Relaxed structures from a DFT study of ZnF adsorbed on Ru(0001)

They can include metastable forms and reference structures, such as a clean host or a free molecule. Learned potentials proposed many of the starting structures, and made any amorphous part.

A slab (FRu64Zn), relaxed in rev-vdW-DF2 with the first 32 atoms held:
66
Lattice="10.8425 0 0 -5.4212 9.3898 0 0 0 22.5" pbc="T T F"
Ru 0 1.565 6
Ru 2.711 1.565 6
Ru 5.421 1.565 6
Ru 8.132 1.565 6
Ru -1.355 3.912 6
Ru 1.355 3.912 6
Ru 4.066 3.912 6
Ru 6.777 3.912 6
Ru -2.711 6.26 6
Ru 0 6.26 6
Ru 2.711 6.26 6
Ru 5.421 6.26 6
Ru -4.066 8.607 6
Ru -1.355 8.607 6
Ru 1.355 8.607 6
Ru 4.066 8.607 6
Ru 1.355 0.783 8.138
Ru 4.066 0.783 8.138
Ru 6.777 0.783 8.138
Ru 9.487 0.783 8.138
Ru 0 3.13 8.138
Ru 2.711 3.13 8.138
Ru 5.421 3.13 8.138
Ru 8.132 3.13 8.138
Ru -1.355 5.477 8.138
Ru 1.355 5.477 8.138
Ru 4.066 5.477 8.138
Ru 6.777 5.477 8.138
Ru -2.711 7.825 8.138
Ru 0 7.825 8.138
Ru 2.711 7.825 8.138
Ru 5.421 7.825 8.138
Ru 0.011 1.564 10.261
Ru 2.718 1.562 10.271
Ru 5.423 1.563 10.26
Ru 8.138 1.562 10.274
Ru -1.345 3.911 10.262
Ru 1.363 3.91 10.277
Ru 4.071 3.909 10.278
Ru 6.779 3.912 10.26
Ru -2.704 6.257 10.269
Ru 0.007 6.256 10.27
Ru 2.717 6.254 10.277
Ru 5.428 6.256 10.271
Ru -4.059 8.603 10.268
Ru -1.349 8.604 10.269
Ru 1.362 8.599 10.262
Ru 4.072 8.598 10.261
Ru 1.354 0.78 12.33
Ru 4.072 0.781 12.331
Ru 6.771 0.778 12.338
Ru 9.5 0.775 12.337
Ru 0.003 3.128 12.336
Ru 2.713 3.127 12.335
Ru 5.425 3.128 12.336
Ru 8.133 3.137 12.338
Ru -1.354 5.473 12.33
Ru 1.358 5.476 12.336
Ru 4.07 5.476 12.335
Ru 6.781 5.473 12.331
Ru -2.711 7.825 12.33
Ru 0.004 7.826 12.33
Ru 2.713 7.823 12.336
Ru 5.422 7.827 12.33
Zn 8.15 1.553 14.486
F 8.151 1.554 16.258

A slab (FRu64Zn), relaxed in rev-vdW-DF2 with the first 32 atoms held:
66
Lattice="10.8425 0 0 -5.4212 9.3898 0 0 0 22.5" pbc="T T F"
Ru 0 1.565 6
Ru 2.711 1.565 6
Ru 5.421 1.565 6
Ru 8.132 1.565 6
Ru -1.355 3.912 6
Ru 1.355 3.912 6
Ru 4.066 3.912 6
Ru 6.777 3.912 6
Ru -2.711 6.26 6
Ru 0 6.26 6
Ru 2.711 6.26 6
Ru 5.421 6.26 6
Ru -4.066 8.607 6
Ru -1.355 8.607 6
Ru 1.355 8.607 6
Ru 4.066 8.607 6
Ru 1.355 0.783 8.138
Ru 4.066 0.783 8.138
Ru 6.777 0.783 8.138
Ru 9.487 0.783 8.138
Ru 0 3.13 8.138
Ru 2.711 3.13 8.138
Ru 5.421 3.13 8.138
Ru 8.132 3.13 8.138
Ru -1.355 5.477 8.138
Ru 1.355 5.477 8.138
Ru 4.066 5.477 8.138
Ru 6.777 5.477 8.138
Ru -2.711 7.825 8.138
Ru 0 7.825 8.138
Ru 2.711 7.825 8.138
Ru 5.421 7.825 8.138
Ru 0.007 1.56 10.269
Ru 2.716 1.562 10.27
Ru 5.427 1.561 10.27
Ru 8.138 1.554 10.262
Ru -1.35 3.909 10.266
Ru 1.363 3.909 10.269
Ru 4.071 3.909 10.268
Ru 6.782 3.909 10.266
Ru -2.705 6.257 10.267
Ru 0.012 6.26 10.262
Ru 2.718 6.256 10.276
Ru 5.421 6.26 10.26
Ru -4.06 8.605 10.268
Ru -1.348 8.604 10.27
Ru 1.362 8.604 10.273
Ru 4.072 8.603 10.277
Ru 1.357 0.782 12.331
Ru 4.067 0.782 12.33
Ru 6.78 0.783 12.333
Ru 9.489 0.784 12.332
Ru 0 3.13 12.333
Ru 2.711 3.128 12.331
Ru 5.427 3.131 12.334
Ru 8.135 3.115 12.336
Ru -1.341 5.482 12.337
Ru 1.355 5.474 12.332
Ru 4.072 5.473 12.333
Ru 6.768 5.482 12.338
Ru -2.709 7.82 12.334
Ru 0.001 7.822 12.333
Ru 2.713 7.823 12.335
Ru 5.428 7.822 12.333
Zn -2.71 4.697 14.487
F 8.121 4.685 16.258

A slab (FRu64Zn), relaxed in rev-vdW-DF2 with the first 32 atoms held:
66
Lattice="10.8425 0 0 -5.4212 9.3898 0 0 0 22.5" pbc="T T F"
Ru 0 1.565 6
Ru 2.711 1.565 6
Ru 5.421 1.565 6
Ru 8.132 1.565 6
Ru -1.355 3.912 6
Ru 1.355 3.912 6
Ru 4.066 3.912 6
Ru 6.777 3.912 6
Ru -2.711 6.26 6
Ru 0 6.26 6
Ru 2.711 6.26 6
Ru 5.421 6.26 6
Ru -4.066 8.607 6
Ru -1.355 8.607 6
Ru 1.355 8.607 6
Ru 4.066 8.607 6
Ru 1.355 0.783 8.138
Ru 4.066 0.783 8.138
Ru 6.777 0.783 8.138
Ru 9.487 0.783 8.138
Ru 0 3.13 8.138
Ru 2.711 3.13 8.138
Ru 5.421 3.13 8.138
Ru 8.132 3.13 8.138
Ru -1.355 5.477 8.138
Ru 1.355 5.477 8.138
Ru 4.066 5.477 8.138
Ru 6.777 5.477 8.138
Ru -2.711 7.825 8.138
Ru 0 7.825 8.138
Ru 2.711 7.825 8.138
Ru 5.421 7.825 8.138
Ru 0.012 1.56 10.274
Ru 2.714 1.563 10.271
Ru 5.426 1.561 10.284
Ru 8.139 1.566 10.254
Ru -1.346 3.911 10.277
Ru 1.362 3.909 10.278
Ru 4.07 3.911 10.262
Ru 6.787 3.91 10.255
Ru -2.703 6.261 10.272
Ru 0.007 6.257 10.276
Ru 2.718 6.256 10.272
Ru 5.428 6.257 10.266
Ru -4.059 8.604 10.266
Ru -1.349 8.601 10.271
Ru 1.361 8.6 10.263
Ru 4.073 8.604 10.267
Ru 1.336 0.785 12.327
Ru 6.829 0.75 12.334
Ru 9.485 0.78 12.328
Ru 0.006 3.126 12.332
Ru 2.704 3.146 12.329
Ru 8.143 3.134 12.333
Ru 5.425 3.186 12.335
Ru -1.352 5.479 12.333
Ru 1.361 5.478 12.334
Ru 4.073 5.472 12.332
Ru 6.776 5.474 12.329
Ru -2.717 7.8 12.327
Ru 0.013 7.804 12.33
Ru 2.713 7.829 12.332
Ru 5.423 7.824 12.329
Ru 4.029 0.758 12.361
Zn 5.67 1.702 14.416
F 3.952 0.717 14.533
